Relaxed surfaces of SrLa3Te4 (Pm-3m)

Miller indices refer to the conventional cell with roughly a = 6.5 Å. A slab's termination, or an adsorbate's site, needn't be the most stable one. Unless it was free, the lattice is the bulk crystal's, which may come from another functional.

A (100) slab (6 La, 2 Sr and 8 Te atoms), relaxed in r2SCAN with the first 8 atoms held:
16
Lattice="6.5303 0 0 0 6.5303 0 0 0 25.4354" pbc="T T F"
Te 0 0 11.085
La 3.265 0 11.085
La 0 3.265 11.085
Te 3.265 3.265 11.085
Sr 0 0 14.35
Te 3.265 0 14.35
Te 0 3.265 14.35
La 3.265 3.265 14.35
Te 3.265 0 7.698
Te 0 3.265 7.698
Sr 0 0 7.872
La 3.265 3.265 8.035
La 3.265 0 17.438
La 0 3.265 17.438
Te 0 0 17.786
Te 3.265 3.265 17.764

A (310) slab (15 La, 5 Sr and 20 Te atoms), relaxed in r2SCAN with the first 16 atoms held:
40
Lattice="6.5303 0 0 0 20.6505 0 0 0 24.9327" pbc="T T F"
Sr 0 2.065 10.918
Te 3.265 2.065 10.918
La 0 12.39 10.918
Te 3.265 12.39 10.918
Te 0 9.293 11.95
La 3.265 9.293 11.95
Te 0 19.618 11.95
La 3.265 19.618 11.95
La 0 6.195 12.983
Te 3.265 6.195 12.983
Sr 0 16.52 12.983
Te 3.265 16.52 12.983
Te 0 3.098 14.015
La 3.265 3.098 14.015
Te 0 13.423 14.015
La 3.265 13.423 14.015
Te 0 0.886 7.715
Te 0 11.336 7.748
La 3.265 0.706 8.132
La 3.265 11.153 8.128
Te 3.265 8.133 8.755
Te 3.265 18.376 8.753
Sr 0 8.267 8.903
La 0 18.586 9.061
Te 0 5.148 9.812
Te 0 15.433 9.772
La 3.265 5.223 10.108
La 3.265 15.504 10.084
La 0 20.608 14.846
Sr 0 10.302 14.978
Te 3.265 0.057 15.16
Te 3.265 10.353 15.152
La 3.265 7.19 15.851
La 3.265 17.554 15.873
Te 0 7.326 16.196
Te 0 17.745 16.2
La 0 14.753 16.812
Sr 0 4.285 17
Te 3.265 4.211 17.185
Te 3.265 14.557 17.185
